Relaxed point defects in InScAuAgO4 (R3m)

Each is one defect in a periodic cell, named by the atoms that it adds and removes. Nearby atoms may have rearranged, and its site needn't be the most stable one. Unless it was free, the lattice is the bulk crystal's, which may come from another functional.

One Ag vacancy (Ag8Au9In9O36Sc9, charge -1), relaxed in r2SCAN+rVV10:
71
Lattice="-4.864 -8.4246 0 4.864 -8.4246 0 -1.6213 0.9361 12.3869" pbc="T T T"
In -1.618 -14.043 0.019
In 0.001 -11.234 0.009
In 1.623 -8.428 0.017
In -3.241 -5.62 0.004
In 0.001 -5.618 0.013
In -1.618 -2.81 0.004
O 0.006 -13.106 1.093
O -1.609 -10.306 1.084
O 1.624 -10.304 1.092
O -3.241 -7.477 1.084
O -0.025 -7.506 1.066
O 3.269 -7.507 1.074
O -1.624 -4.681 1.088
O 1.622 -4.653 1.067
O -0.01 -1.882 1.085
Au 0.002 -13.109 3.141
Au -1.62 -10.295 3.132
Au 1.626 -10.294 3.141
Au -3.238 -7.477 3.133
Au -0.014 -7.492 3.117
Au 3.249 -7.492 3.128
Au -1.621 -4.679 3.134
Au 1.618 -4.663 3.117
Au -0.006 -1.88 3.133
O 0.001 -13.115 5.171
O -1.632 -10.286 5.166
O 1.632 -10.288 5.171
O -3.23 -7.48 5.169
O -0.001 -7.48 5.153
O 3.232 -7.481 5.164
O -1.616 -4.68 5.165
O 1.614 -4.679 5.152
O 0 -1.884 5.169
Sc -1.621 -12.165 6.131
Sc 1.619 -12.165 6.14
Sc -0.001 -9.359 6.136
Sc 1.624 -6.551 6.149
Sc -3.279 -9.338 6.219
Sc -4.863 -6.591 6.221
Sc -1.623 -6.552 6.157
Sc 0.001 -3.739 6.161
Sc -1.586 -0.914 6.22
O -4.865 -8.423 7.136
O -1.636 -14.03 7.167
O -3.238 -11.248 7.17
O -0.003 -11.231 7.157
O -1.606 -8.418 7.172
O 1.606 -8.415 7.169
O -3.232 -5.606 7.172
O 0.002 -5.617 7.168
O -1.625 -2.822 7.172
Ag -1.655 -13.986 9.225
Ag -3.206 -11.285 9.227
Ag 0 -11.228 9.222
Ag -1.559 -8.424 9.226
Ag 1.564 -8.422 9.224
Ag -3.21 -5.562 9.226
Ag 0.003 -5.62 9.232
Ag -1.653 -2.86 9.227
O -1.625 -14.021 11.297
O -3.224 -11.25 11.298
O 0.001 -11.234 11.303
O -4.863 -8.425 11.277
O -1.597 -8.433 11.295
O 1.602 -8.431 11.294
O -3.235 -5.597 11.295
O 0.004 -5.618 11.312
O -1.634 -2.825 11.295
In -4.862 -10.262 12.326
In -6.453 -7.508 12.329
In -3.272 -7.509 12.325

One Au vacancy (Ag9Au8In9O36Sc9, charge -1), relaxed in r2SCAN+rVV10:
71
Lattice="-4.864 -8.4246 0 4.864 -8.4246 0 -1.6213 0.9361 12.3869" pbc="T T T"
In 1.619 -8.427 0
In -3.207 -11.215 0.056
In -0.035 -11.214 0.055
In -1.621 -8.466 0.052
O 0 -13.125 1.087
O -1.621 -10.298 1.079
O 1.636 -10.293 1.091
O -3.256 -7.48 1.084
O 0.011 -7.478 1.086
O 3.243 -7.49 1.077
O -1.622 -4.683 1.076
O 1.619 -4.701 1.086
O -0.016 -1.867 1.088
Au 0.002 -13.118 3.133
Au 1.631 -10.297 3.133
Au -3.249 -7.472 3.129
Au 0.003 -7.474 3.129
Au 3.244 -7.486 3.131
Au -1.624 -4.677 3.128
Au 1.622 -4.694 3.13
Au -0.009 -1.869 3.13
O 0.012 -13.11 5.163
O -1.617 -10.297 5.218
O 1.634 -10.302 5.16
O -3.243 -7.476 5.158
O 0.005 -7.478 5.157
O 3.248 -7.488 5.168
O -1.623 -4.676 5.162
O 1.619 -4.686 5.158
O -0.007 -1.874 5.156
Sc -1.615 -12.12 6.102
Sc -3.196 -9.385 6.099
Sc -0.039 -9.384 6.101
Sc -1.62 -6.553 6.147
Sc 1.622 -12.167 6.164
Sc 3.246 -9.358 6.168
Sc -4.863 -6.555 6.174
Sc 1.628 -6.554 6.166
Sc 0.005 -3.743 6.15
O -1.62 -14.037 7.163
O -3.265 -11.244 7.165
O 0.023 -11.245 7.179
O -4.857 -8.429 7.163
O -1.618 -8.398 7.165
O 1.62 -8.427 7.162
O -3.235 -5.616 7.176
O 0 -5.615 7.163
O -1.617 -2.811 7.175
Ag -1.621 -14.035 9.215
Ag -3.253 -11.252 9.219
Ag -0.002 -11.228 9.238
Ag -4.872 -8.42 9.217
Ag -1.605 -8.402 9.219
Ag 1.617 -8.426 9.217
Ag -3.239 -5.631 9.239
Ag 0.001 -5.615 9.22
Ag -1.605 -2.798 9.239
O -1.622 -14.042 11.288
O -3.242 -11.257 11.284
O -0.021 -11.22 11.316
O -4.884 -8.414 11.283
O -1.599 -8.414 11.285
O 1.62 -8.424 11.291
O -3.242 -5.641 11.314
O 0.001 -5.619 11.291
O -1.599 -2.795 11.317
In -0.002 -13.107 12.381
In 1.621 -10.296 12.384
In -1.621 -4.682 12.381
In 1.621 -4.681 12.382
In -1.62 0.934 12.381

One In vacancy (Ag9Au9In8O36Sc9, charge -3), relaxed in r2SCAN+rVV10:
71
Lattice="-4.864 -8.4246 0 4.864 -8.4246 0 -1.6213 0.9361 12.3869" pbc="T T T"
In -1.704 -8.43 0.003
In 0.001 -5.62 0.016
In 1.582 -2.74 -0.001
O -0.003 -13.089 1.112
O -1.602 -10.314 1.119
O 1.602 -10.31 1.11
O 0.003 -7.511 1.063
O 3.128 -7.426 1.136
O -1.637 -4.675 1.067
O 1.639 -4.677 1.063
O -0.002 -2.007 1.148
O -3.127 -7.424 1.155
Au -0.003 -13.098 3.139
Au -1.616 -10.3 3.147
Au 1.61 -10.303 3.136
Au -3.197 -7.466 3.139
Au -0.004 -7.498 3.102
Au 3.198 -7.463 3.119
Au -1.628 -4.678 3.107
Au 1.627 -4.673 3.102
Au 0.002 -1.928 3.133
O 0.001 -13.097 5.184
O -1.621 -10.294 5.195
O 1.615 -10.3 5.182
O -3.244 -7.498 5.192
O -0.008 -7.497 5.159
O 3.255 -7.491 5.169
O -1.624 -4.677 5.165
O 1.626 -4.667 5.159
O 0.011 -1.866 5.187
Sc -0.002 -14.982 6.149
Sc 3.246 -9.355 6.141
Sc -1.622 -6.555 6.142
Sc 1.626 -6.554 6.119
Sc 0.003 -3.741 6.141
Sc -1.622 -12.169 6.171
Sc 1.622 -12.168 6.162
Sc -3.245 -9.358 6.176
Sc 0.001 -9.357 6.173
O -1.629 -14.049 7.141
O 1.627 -8.413 7.138
O 0.005 -5.619 7.141
O -3.246 -11.241 7.177
O 0.002 -11.234 7.179
O -4.874 -8.421 7.154
O -1.615 -8.417 7.179
O -3.239 -5.617 7.158
O -1.618 -2.809 7.155
Ag -1.622 -13.964 9.201
Ag -4.799 -8.464 9.21
Ag 1.556 -8.461 9.199
Ag -3.238 -5.619 9.227
Ag 0 -5.618 9.212
Ag -1.618 -2.811 9.223
Ag -3.247 -11.239 9.261
Ag 0.003 -11.235 9.264
Ag -1.619 -8.42 9.264
O -1.617 -13.861 11.192
O -4.697 -8.523 11.199
O 1.455 -8.528 11.188
O -3.258 -11.244 11.325
O 0.016 -11.248 11.327
O -1.624 -8.412 11.329
O -3.22 -5.608 11.276
O -0.024 -5.605 11.263
O -1.62 -2.837 11.272
In -1.621 -10.302 12.375
In 0.082 -7.494 12.374
In -4.907 -4.755 12.385
In 1.664 -4.755 12.373
In -3.204 -1.805 12.382

One interstitial O atom (Ag9Au9In9O37Sc9, charge -2), relaxed in r2SCAN+rVV10:
73
Lattice="-4.864 -8.4246 0 4.864 -8.4246 0 -1.6213 0.9361 12.3869" pbc="T T T"
In 0.001 -11.229 0.021
In 1.612 -8.438 0.001
In -1.619 -8.432 0.056
O -0.029 -13.124 1.046
O 3.236 -7.467 1.039
O 1.631 -4.69 1.041
O -1.639 -10.323 1.134
O 1.622 -10.299 1.131
O -3.26 -7.486 1.061
O 0.013 -7.477 1.133
O -1.612 -4.688 1.073
O 0.008 -1.886 1.063
Au -0.013 -13.133 3.08
Au -3.266 -7.469 3.095
Au 3.253 -7.461 3.074
Au -1.608 -4.677 3.114
Au 1.617 -4.673 3.09
Au 0.006 -1.891 3.101
Au -1.588 -10.28 3.203
Au 1.579 -10.27 3.201
Au 0.006 -7.535 3.205
O 0.006 -13.155 5.085
O -3.287 -7.453 5.097
O 3.295 -7.457 5.08
O -1.599 -4.662 5.13
O 1.594 -4.656 5.109
O 0.003 -1.901 5.118
O 1.552 -10.254 5.237
O -1.551 -10.245 5.237
O -0.008 -7.569 5.241
Sc -1.605 -12.16 6.068
Sc 1.606 -12.164 6.088
Sc -3.235 -9.341 6.083
Sc 3.237 -9.342 6.073
Sc -1.63 -6.561 6.097
Sc 1.628 -6.562 6.066
Sc 0 -14.971 6.194
Sc 0.001 -3.738 6.185
Sc 0.001 -9.353 6.688
O -1.637 -14.028 7.102
O -0.005 -11.488 7.126
O -3.238 -11.228 7.132
O -4.866 -8.433 7.119
O -1.853 -8.292 7.137
O 1.854 -8.286 7.119
O -3.236 -5.605 7.131
O 0.006 -5.618 7.133
O -1.623 -2.799 7.137
O 0.008 -9.342 8.659
Ag -1.604 -14.053 9.17
Ag -0.014 -11.526 9.246
Ag -3.217 -11.189 9.189
Ag -4.856 -8.408 9.201
Ag 1.903 -8.304 9.239
Ag -0.012 -5.652 9.189
Ag -3.253 -5.633 9.211
Ag -1.64 -2.78 9.198
Ag -1.894 -8.314 9.258
O -1.614 -14.047 11.27
O -3.238 -11.216 11.275
O -4.846 -8.424 11.311
O 1.633 -8.419 11.349
O -3.237 -5.636 11.32
O -0.019 -5.633 11.273
O -1.624 -2.813 11.285
O -0.009 -11.249 11.355
O -1.658 -8.415 11.376
In 1.617 -4.684 12.314
In -0.002 -13.108 12.368
In 1.61 -10.296 12.377
In 3.241 -7.492 12.365
In -1.622 -4.69 12.377
In 0.004 -1.874 12.366

One interstitial Ag atom (Ag10Au9In9O36Sc9, charge +1), loosely relaxed in r2SCAN+rVV10:
73
Lattice="-4.864 -8.4246 0 4.864 -8.4246 0 -1.6213 0.9361 12.3869" pbc="T T T"
In -3.226 -11.231 0.012
In -3.236 -5.613 0.038
O 0.039 -7.488 0.98
O -0.005 -13.103 1.093
O -1.594 -10.284 1.077
O 1.643 -10.347 1.061
O -3.276 -7.536 1.075
O 3.299 -7.474 1.055
O 1.622 -4.695 1.067
O -1.595 -4.61 1.065
O -0.002 -1.861 1.054
Au -0.982 -6.883 2.797
Au 0.01 -13.125 3.136
Au 1.638 -10.613 3.097
Au -1.553 -10.265 3.12
Au -3.438 -7.649 3.132
Au 3.484 -7.358 3.089
Au 1.607 -4.741 3.108
Au -1.593 -4.411 3.12
Au 0.022 -1.87 3.093
Ag 1.066 -8.159 3.479
O 1.629 -10.385 5.139
O -1.572 -10.299 5.146
O -3.265 -7.538 5.149
O 3.305 -7.465 5.13
O 1.642 -4.732 5.135
O -1.604 -4.644 5.139
O 0.045 -1.899 5.117
O 0.048 -13.142 5.162
O 0.031 -7.521 5.276
Sc -1.591 -12.197 6.101
Sc -1.59 -6.577 6.087
Sc -1.585 -0.967 6.093
Sc -3.215 -9.396 6.174
Sc 0.013 -9.383 6.231
Sc -4.836 -6.574 6.212
Sc 1.637 -6.568 6.22
Sc -3.216 -3.774 6.222
Sc 0.035 -3.764 6.154
O -3.203 -11.27 7.139
O -4.855 -8.475 7.146
O 1.702 -8.48 7.143
O -1.575 -2.806 7.145
O -1.595 -14.043 7.168
O 0.006 -11.277 7.171
O -1.627 -8.442 7.162
O -3.191 -5.66 7.163
O 0.004 -5.613 7.153
Ag -1.585 -14.017 9.22
Ag -0.008 -11.279 9.222
Ag -3.223 -11.243 9.206
Ag -4.845 -8.471 9.2
Ag -1.605 -8.436 9.213
Ag 1.658 -8.443 9.195
Ag -3.239 -5.628 9.222
Ag 0.023 -5.622 9.203
Ag -1.566 -2.791 9.197
O -1.591 -14.022 11.285
O 0.003 -11.257 11.285
O -3.241 -11.225 11.286
O -4.839 -8.443 11.269
O -1.587 -8.438 11.276
O 1.622 -8.414 11.262
O -3.268 -5.596 11.297
O 0.037 -5.627 11.265
O -1.586 -2.796 11.263
In -3.231 -13.099 12.348
In 1.638 -10.29 12.302
In -6.471 -7.494 12.306
In -3.224 -7.495 12.331
In -1.601 -4.673 12.31
In -1.613 -10.303 12.353
In 0.027 -7.497 12.378

One interstitial Sc atom (Ag9Au9In9O36Sc10, charge +3), loosely relaxed in r2SCAN+rVV10:
73
Lattice="-4.864 -8.4246 0 4.864 -8.4246 0 -1.6213 0.9361 12.3869" pbc="T T T"
O 0.006 -13.01 0.963
O -1.524 -10.343 0.992
O 1.526 -10.349 0.984
O 0.005 -7.495 1.024
O -1.644 -4.673 1.01
O 1.647 -4.677 1.024
O -3.236 -7.487 1.065
O 3.234 -7.492 1.072
O -0.005 -1.9 1.061
In -0.018 -11.319 2.399
Au -1.646 -4.67 3.043
Au 0.012 -13.708 3.125
Au -2.046 -9.987 3.107
Au 2.025 -10.015 3.095
Au -3.243 -7.5 3.099
Au 0.007 -7.471 3.058
Au 3.221 -7.503 3.112
Au 1.653 -4.672 3.059
Au -0.021 -1.933 3.096
O 0.001 -13.163 5.108
O -1.66 -10.256 5.094
O 1.673 -10.252 5.091
O -3.27 -7.494 5.109
O 0.014 -7.487 5.072
O 3.26 -7.495 5.127
O -1.633 -4.671 5.056
O 1.639 -4.683 5.073
O -0.006 -1.856 5.111
Sc -1.634 -12.18 6.112
Sc 0.008 -9.333 6.115
Sc -1.615 -6.542 6.074
Sc 1.619 -6.547 6.118
Sc -3.221 -3.751 6.108
Sc -0.002 -3.75 6.076
Sc -3.254 -9.354 6.168
Sc -4.864 -6.558 6.21
Sc -1.611 -0.931 6.191
O 0.006 -11.23 7.033
O -1.637 -14.027 7.131
O -3.247 -11.253 7.081
O -1.61 -8.403 7.08
O 1.609 -8.415 7.128
O -3.217 -5.605 7.106
O -0.007 -5.612 7.078
O -1.619 -2.831 7.106
O -4.858 -8.429 7.169
Ag -3.301 -11.284 9.125
Ag 0.063 -11.261 9.089
Ag -1.606 -8.334 9.123
Ag -0.005 -5.609 9.146
Ag -1.639 -14.046 9.194
Ag -4.869 -8.427 9.225
Ag 1.618 -8.41 9.193
Ag -3.213 -5.604 9.165
Ag -1.614 -2.828 9.167
O -3.253 -11.243 11.191
O 0.019 -11.246 11.163
O -1.62 -8.394 11.189
O -3.235 -5.618 11.24
O 0.003 -5.614 11.233
O -1.613 -2.808 11.242
O -1.621 -14.049 11.279
O -4.854 -8.429 11.301
O 1.615 -8.427 11.279
Sc -1.611 -10.29 11.846
In 1.626 -10.307 12.304
In -3.234 -7.474 12.322
In -0.002 -7.473 12.314
In -4.852 -4.687 12.295
In -1.617 -4.676 12.318
In 1.615 -4.69 12.308
In 0 -1.883 12.324
In 3.241 -7.497 12.364

One interstitial Sc atom (Ag9Au9In9O36Sc10, charge +1), loosely relaxed in r2SCAN+rVV10:
73
Lattice="-4.864 -8.4246 0 4.864 -8.4246 0 -1.6213 0.9361 12.3869" pbc="T T T"
O 0.005 -12.936 0.861
O -1.561 -10.269 0.98
O 1.565 -10.282 0.991
O -3.166 -7.546 1.006
O -0.001 -7.47 0.982
O 3.177 -7.546 1.014
O -1.626 -4.666 1.036
O 1.637 -4.66 1.038
O 0.007 -1.869 1.047
Au 0.005 -14.531 2.986
In -0.03 -12.109 3.042
Au -1.718 -10.155 3.03
Au 1.713 -10.201 3.04
Au -2.929 -7.728 3.048
Au 0.005 -7.4 3.028
Au 2.925 -7.751 3.059
Au -1.639 -4.653 3.082
Au 1.655 -4.653 3.088
Au 0 -1.877 3.084
O -1.648 -10.253 5.073
O 1.653 -10.257 5.082
O -3.158 -7.517 5.067
O 3.151 -7.521 5.083
O 0.008 -7.416 5.06
O -1.652 -4.617 5.11
O 1.654 -4.625 5.119
O -0.007 -1.817 5.107
O -0.007 -12.901 5.205
Sc -0.004 -14.908 5.947
Sc -3.248 -9.318 6.143
Sc 0.004 -9.296 6.058
Sc -1.614 -6.5 6.098
Sc 1.614 -6.504 6.122
Sc -0.001 -3.701 6.06
Sc -1.618 -12.127 6.225
Sc 1.618 -12.124 6.208
Sc 3.245 -9.32 6.168
O -1.596 -14.046 7.093
O -3.274 -11.181 7.122
O 0.003 -11.099 7.139
O -1.596 -8.38 7.071
O 1.593 -8.384 7.107
O -4.861 -8.319 7.063
O -3.268 -5.623 7.069
O -0.005 -5.565 7.095
O -1.594 -2.764 7.14
Ag -4.886 -8.367 9.132
Ag -1.595 -8.361 9.109
Ag -3.267 -5.592 9.135
Ag -1.606 -14.068 9.17
Ag -3.302 -11.185 9.165
Ag 0.044 -11.133 9.176
Ag 1.629 -8.409 9.163
Ag 0.007 -5.555 9.155
Ag -1.607 -2.767 9.194
O -3.25 -11.182 11.21
O 0.015 -11.184 11.218
O -4.876 -8.421 11.21
O -1.614 -8.408 11.165
O 1.637 -8.425 11.231
O -3.249 -5.562 11.212
O 0.017 -5.566 11.228
O -1.615 -14.053 11.263
O -1.618 -2.778 11.259
Sc -1.619 -10.273 12.118
In -3.225 -7.47 12.224
In -0.013 -7.474 12.246
In -3.224 -13.078 12.337
In -0.007 -13.078 12.336
In -4.852 -10.273 12.33
In 1.618 -10.277 12.34
In 3.246 -7.492 12.336
In -1.617 -4.65 12.319

One interstitial Au atom (Ag9Au10In9O36Sc9, charge +1), loosely relaxed in r2SCAN+rVV10:
73
Lattice="-4.864 -8.4246 0 4.864 -8.4246 0 -1.6213 0.9361 12.3869" pbc="T T T"
In -3.167 -11.265 0.037
In 0.071 -11.276 0.016
In -4.789 -8.454 0.023
In 1.702 -8.45 0.015
In -3.174 -5.649 0.021
In 0.072 -5.649 0.03
O 0.058 -13.15 1.068
O -1.532 -10.297 1.062
O 1.697 -10.33 1.06
O -3.154 -7.528 1.084
O 0.05 -7.549 1.058
O 3.318 -7.504 1.069
O -1.552 -4.688 1.074
O 1.702 -4.72 1.085
O 0.049 -1.915 1.076
Au 0.047 -13.128 3.109
Au -1.557 -10.305 3.115
Au 1.688 -10.328 3.104
Au -3.159 -7.534 3.138
Au 0.036 -7.529 3.113
Au 3.291 -7.509 3.109
Au -1.563 -4.698 3.118
Au 1.689 -4.715 3.133
Au 0.046 -1.914 3.121
O 0.033 -13.104 5.138
O 1.678 -10.326 5.138
O 3.261 -7.524 5.138
O -1.588 -10.327 5.157
O -3.168 -7.533 5.191
O 0.032 -7.506 5.155
O -1.568 -4.712 5.154
O 1.678 -4.711 5.17
O 0.044 -1.909 5.157
Sc 0.018 -14.99 6.01
Sc -3.212 -9.424 6.125
Sc 0.062 -9.398 6.09
Sc -1.559 -6.553 6.137
Sc -3.197 -3.763 6.122
Sc 0.053 -3.782 6.136
Sc -1.583 -0.971 6.139
Sc -1.578 -12.196 6.175
Sc 1.663 -6.579 6.157
O -1.544 -14.094 7.15
O 1.653 -8.457 7.148
O -3.203 -11.26 7.167
O 0.053 -11.248 7.151
O -4.862 -8.471 7.151
O -1.528 -8.49 7.221
O -3.207 -5.595 7.153
O 0.043 -5.646 7.167
O -1.572 -2.848 7.165
Ag -3.55 -7.358 8.659
Ag -1.501 -14.118 9.209
Ag -3.2 -11.25 9.226
Ag -0.022 -11.142 9.209
Au -1.345 -8.591 9.249
Ag 1.524 -8.375 9.205
Ag 0.043 -5.648 9.224
Ag -1.461 -2.942 9.213
Ag -3.265 -4.92 9.273
Ag -0.662 -0.404 9.302
O -1.534 -14.081 11.28
O -3.175 -11.251 11.296
O 0.061 -11.265 11.278
O -4.82 -8.478 11.301
O -1.504 -8.485 11.254
O 1.691 -8.437 11.275
O 0.057 -5.652 11.292
O -3.173 -5.605 11.294
O -1.53 -2.85 11.278
In -3.174 -13.136 12.343
In -3.181 -7.515 12.313
In -3.171 -1.901 12.344

One interstitial In atom (Ag9Au9In10O36Sc9, charge +3), loosely relaxed in r2SCAN+rVV10:
73
Lattice="-4.864 -8.4246 0 4.864 -8.4246 0 -1.6213 0.9361 12.3869" pbc="T T T"
In -3.24 -11.23 0.043
In 1.618 -8.42 0.036
O -0.014 -13.102 1.075
O 1.617 -10.364 1.071
O -1.597 -10.288 1.1
O -3.243 -7.508 1.089
O -0.051 -7.444 1.073
O 3.288 -7.441 1.069
O -1.62 -4.684 1.085
O 1.622 -4.696 1.093
O -0.02 -1.865 1.107
Au -0.017 -13.095 3.099
Au 1.629 -10.828 3.068
Au -1.578 -10.267 3.134
Au -3.25 -7.561 3.116
Au -0.409 -7.189 3.072
Au 3.642 -7.201 3.069
Au -1.621 -4.686 3.106
Au 1.621 -4.702 3.127
Au -0.041 -1.848 3.139
In 1.615 -8.453 3.836
O 0.014 -13.111 5.121
O -3.241 -7.49 5.137
O -1.635 -4.689 5.128
O -1.562 -10.255 5.166
O 1.623 -10.253 5.172
O 0.053 -7.513 5.168
O 3.186 -7.514 5.164
O 1.619 -4.744 5.158
O -0.057 -1.835 5.17
Sc -1.628 -12.164 6.097
Sc -3.242 -9.368 6.12
Sc 0.006 -3.741 6.105
Sc -4.85 -6.547 6.157
Sc -1.638 -6.547 6.168
Sc -3.244 -3.771 6.18
Sc -0.06 -9.397 6.396
Sc 1.623 -6.483 6.387
Sc -1.562 -0.973 6.392
O -3.242 -11.239 7.105
O -3.246 -5.627 7.142
O -1.578 -14.013 7.166
O -0.005 -11.285 7.173
O -4.827 -8.401 7.178
O -1.659 -8.402 7.186
O 1.622 -8.423 7.21
O -0.042 -5.59 7.175
O -1.62 -2.86 7.176
Ag -1.579 -14.017 9.23
Ag -0.002 -11.285 9.236
Ag -3.257 -11.219 9.184
Ag -4.834 -8.429 9.243
Ag -3.256 -5.619 9.215
Ag -0.032 -5.619 9.242
Ag -1.598 -2.833 9.24
Ag -1.63 -8.389 9.252
Ag 1.598 -8.406 9.277
O -1.611 -14.04 11.291
O -3.267 -11.213 11.267
O 0.004 -11.249 11.294
O -4.865 -8.448 11.305
O -1.598 -8.406 11.319
O 1.597 -8.411 11.335
O -3.254 -5.612 11.283
O -0.005 -5.642 11.308
O -1.599 -2.791 11.301
In -1.636 -10.304 12.324
In -3.253 -7.493 12.344
In -1.622 -4.664 12.331
In 1.615 -4.66 12.316
In -3.23 -1.882 12.344
In -6.476 -7.497 12.351
In -4.866 -4.688 12.382

One interstitial In atom (Ag9Au9In10O36Sc9, charge +1), loosely relaxed in r2SCAN+rVV10:
73
Lattice="-4.864 -8.4246 0 4.864 -8.4246 0 -1.6213 0.9361 12.3869" pbc="T T T"
In -0.001 -11.264 0.017
In -4.856 -8.416 0.03
In 0.003 -5.637 0.105
O 0.002 -7.627 0.895
O -0.003 -13.137 1.104
O -1.647 -10.296 1.059
O 1.648 -10.295 1.071
O -3.188 -7.513 1.054
O 3.202 -7.506 1.055
O -1.674 -4.62 1.101
O 1.682 -4.624 1.093
O 0.011 -1.878 1.061
In -0.006 -8.63 2.803
Au -0.004 -13.17 3.143
Au -1.793 -10.468 3.131
Au 1.785 -10.457 3.143
Au -3.187 -7.51 3.099
Au 3.19 -7.512 3.101
Au -1.832 -4.47 3.132
Au 1.831 -4.497 3.128
Au -0.001 -1.86 3.094
Au -0.021 -6.247 3.427
O -3.234 -7.529 5.127
O 3.217 -7.535 5.132
O -0.012 -1.925 5.118
O -0.005 -13.139 5.17
O -1.62 -10.384 5.17
O 1.611 -10.377 5.181
O -1.688 -4.662 5.156
O 1.674 -4.674 5.157
O -0.005 -7.628 5.29
Sc -3.254 -9.413 6.117
Sc -4.871 -6.606 6.119
Sc -1.622 -0.989 6.138
Sc -1.622 -12.227 6.232
Sc -1.626 -6.622 6.169
Sc 1.612 -6.622 6.172
Sc -3.254 -3.799 6.235
Sc -0.007 -3.776 6.163
Sc -0.006 -9.422 6.267
O -4.866 -8.478 7.11
O -0.008 -5.635 7.128
O -1.622 -14.121 7.168
O -3.27 -11.267 7.158
O -0.007 -11.301 7.219
O -1.675 -8.494 7.156
O 1.658 -8.492 7.173
O -3.252 -5.695 7.161
O -1.605 -2.846 7.177
Ag -1.616 -14.091 9.229
Ag -3.245 -11.258 9.214
Ag -4.896 -8.458 9.166
Ag -1.663 -8.543 9.186
Ag 1.696 -8.464 9.209
Ag -3.247 -5.599 9.212
Ag -0.006 -5.557 9.194
Ag -1.607 -2.858 9.239
Ag -0.026 -11.283 9.264
O -1.613 -8.526 11.226
O -4.906 -8.432 11.238
O -1.614 -14.053 11.302
O -3.223 -11.241 11.281
O -0.012 -11.241 11.314
O 1.674 -8.433 11.263
O -3.234 -5.553 11.275
O -0.006 -5.559 11.264
O -1.622 -2.862 11.315
In -3.253 -7.497 12.186
In 0.019 -7.495 12.199
In -3.231 -1.873 12.332
In -0.003 -1.875 12.313
In -4.861 -4.689 12.379
In 1.624 -4.687 12.358

One interstitial In atom (Ag9Au9In10O36Sc9, charge +2, atomic moments summing to 0.9 μB), loosely relaxed in r2SCAN+rVV10:
73
Lattice="-4.864 -8.4246 0 4.864 -8.4246 0 -1.6213 0.9361 12.3869" pbc="T T T"
In -0.003 -11.274 0.012
In -4.86 -8.424 0.025
In 0.002 -5.64 0.07
O 0.002 -7.618 0.962
O -0.006 -13.147 1.106
O -1.648 -10.31 1.072
O 1.643 -10.308 1.08
O -3.192 -7.517 1.064
O 3.195 -7.511 1.059
O -1.661 -4.636 1.098
O 1.667 -4.638 1.086
O 0.007 -1.883 1.068
In -0.001 -8.628 2.841
Au -0.007 -13.186 3.14
Au -1.786 -10.463 3.124
Au 1.782 -10.462 3.131
Au -3.174 -7.512 3.099
Au 3.169 -7.515 3.095
Au -1.83 -4.474 3.117
Au 1.831 -4.492 3.109
Au 0.003 -1.851 3.096
Au -0.016 -6.234 3.515
O -3.223 -7.523 5.121
O 3.215 -7.526 5.12
O -1.685 -4.655 5.142
O 1.677 -4.663 5.137
O -0.006 -1.911 5.114
O -0.004 -13.137 5.161
O -1.619 -10.372 5.15
O 1.613 -10.369 5.156
O -0.005 -7.638 5.225
Sc -3.253 -9.404 6.13
Sc -4.868 -6.598 6.12
Sc -1.618 -0.979 6.14
Sc -1.619 -12.221 6.224
Sc -1.635 -6.609 6.183
Sc 1.627 -6.609 6.179
Sc -3.253 -3.795 6.227
Sc -0.004 -3.763 6.165
Sc -0.004 -9.43 6.277
O -4.866 -8.467 7.111
O -0.004 -5.639 7.113
O -1.622 -14.113 7.162
O -3.262 -11.261 7.155
O -0.006 -11.293 7.208
O -1.656 -8.482 7.155
O 1.646 -8.48 7.161
O -3.25 -5.686 7.16
O -1.609 -2.837 7.164
Ag -1.617 -14.096 9.228
Ag -3.246 -11.253 9.215
Ag -4.893 -8.453 9.172
Ag -1.655 -8.529 9.196
Ag 1.682 -8.461 9.207
Ag -3.238 -5.61 9.218
Ag -0.012 -5.572 9.188
Ag -1.61 -2.857 9.227
Ag -0.022 -11.277 9.259
O -1.619 -8.516 11.248
O -4.9 -8.435 11.247
O -1.615 -14.063 11.304
O -3.229 -11.246 11.285
O -0.011 -11.248 11.315
O 1.663 -8.439 11.268
O -3.23 -5.577 11.288
O -0.014 -5.58 11.267
O -1.624 -2.862 11.304
In -3.255 -7.506 12.22
In 0.013 -7.503 12.22
In -3.231 -1.881 12.327
In -0.009 -1.88 12.308
In -4.863 -4.697 12.375
In 1.621 -4.696 12.352
